Relaxed crystal structures

Ba2BiI (R-3m), relaxed in HSE06:
{"group": "R-3m", "cell": {"a": 5.133, "c": 25.036}, "sites": [["Ba", "6c", 0, 0, 0.2608], ["Bi", "3a", 0, 0, 0], ["I", "3b", 0, 0, 0.5]]}

BaAgBi (P63/mmc), relaxed in HSE06:
{"group": "P6_3/mmc", "cell": {"a": 4.995, "c": 9.339}, "sites": [["Ba", "2a", 0, 0, 0], ["Ag", "2c", "1/3", "2/3", 0.25], ["Bi", "2d", "1/3", "2/3", 0.75]]}

BaAgSb (P63/mmc), relaxed in HSE06:
{"group": "P6_3/mmc", "cell": {"a": 4.875, "c": 9.303}, "sites": [["Ba", "2a", 0, 0, 0], ["Ag", "2c", "1/3", "2/3", 0.25], ["Sb", "2d", "1/3", "2/3", 0.75]]}

BaCuBi (P63/mmc), relaxed in HSE06:
{"group": "P6_3/mmc", "cell": {"a": 4.752, "c": 9.541}, "sites": [["Ba", "2a", 0, 0, 0], ["Cu", "2c", "1/3", "2/3", 0.25], ["Bi", "2d", "1/3", "2/3", 0.75]]}

LiBaBi (P63/mmc), relaxed in HSE06:
{"group": "P6_3/mmc", "cell": {"a": 4.993, "c": 9.244}, "sites": [["Ba", "2a", 0, 0, 0], ["Li", "2c", "1/3", "2/3", 0.25], ["Bi", "2d", "1/3", "2/3", 0.75]]}

Ba2CuAgBi2 (P-6m2), relaxed in HSE06:
{"group": "P-6m2", "cell": {"a": 4.888, "c": 9.425}, "sites": [["Ba", "2g", 0, 0, 0.248], ["Cu", "1c", "1/3", "2/3", 0], ["Bi", "1e", "2/3", "1/3", 0], ["Ag", "1f", "2/3", "1/3", 0.5], ["Bi", "1d", "1/3", "2/3", 0.5]]}

LiBa2AuBi2 (P-6m2), relaxed in HSE06:
{"group": "P-6m2", "cell": {"a": 4.952, "c": 9.363}, "sites": [["Ba", "2g", 0, 0, 0.2487], ["Au", "1c", "1/3", "2/3", 0], ["Bi", "1e", "2/3", "1/3", 0], ["Li", "1f", "2/3", "1/3", 0.5], ["Bi", "1d", "1/3", "2/3", 0.5]]}

Ba2Ag2BiSb (P-6m2), relaxed in HSE06:
{"group": "P-6m2", "cell": {"a": 4.934, "c": 9.315}, "sites": [["Ba", "2g", 0, 0, 0.2473], ["Ag", "1c", "1/3", "2/3", 0], ["Sb", "1e", "2/3", "1/3", 0], ["Ag", "1f", "2/3", "1/3", 0.5], ["Bi", "1d", "1/3", "2/3", 0.5]]}

Ba3Ag3Bi2Sb (P-6m2), relaxed in HSE06:
{"group": "P-6m2", "cell": {"a": 4.941, "c": 14.117}, "sites": [["Ba", "2g", 0, 0, 0.163], ["Ba", "1b", 0, 0, 0.5], ["Ag", "1c", "1/3", "2/3", 0], ["Sb", "1e", "2/3", "1/3", 0], ["Ag", "2i", "2/3", "1/3", 0.3322], ["Bi", "2h", "1/3", "2/3", 0.3288]]}

Ba3Ag3Bi2Sb (P3m1), relaxed in HSE06:
{"group": "P3m1", "cell": {"a": 4.94, "c": 14.121}, "sites": [["Ba", "1a", 0, 0, 0.163], ["Ba", "1a", 0, 0, 0.4961], ["Ba", "1a", 0, 0, 0.8332], ["Ag", "1b", "1/3", "2/3", 0.9988], ["Sb", "1c", "2/3", "1/3", 0.0005], ["Ag", "1c", "2/3", "1/3", 0.3298], ["Bi", "1b", "1/3", "2/3", 0.3294], ["Ag", "1b", "1/3", "2/3", 0.6652], ["Bi", "1c", "2/3", "1/3", 0.6616]]}

LiBa2AgBi2 (P-6m2), relaxed in HSE06:
{"group": "P-6m2", "cell": {"a": 4.994, "c": 9.289}, "sites": [["Ba", "2g", 0, 0, 0.2495], ["Ag", "1c", "1/3", "2/3", 0], ["Bi", "1e", "2/3", "1/3", 0], ["Li", "1f", "2/3", "1/3", 0.5], ["Bi", "1d", "1/3", "2/3", 0.5]]}
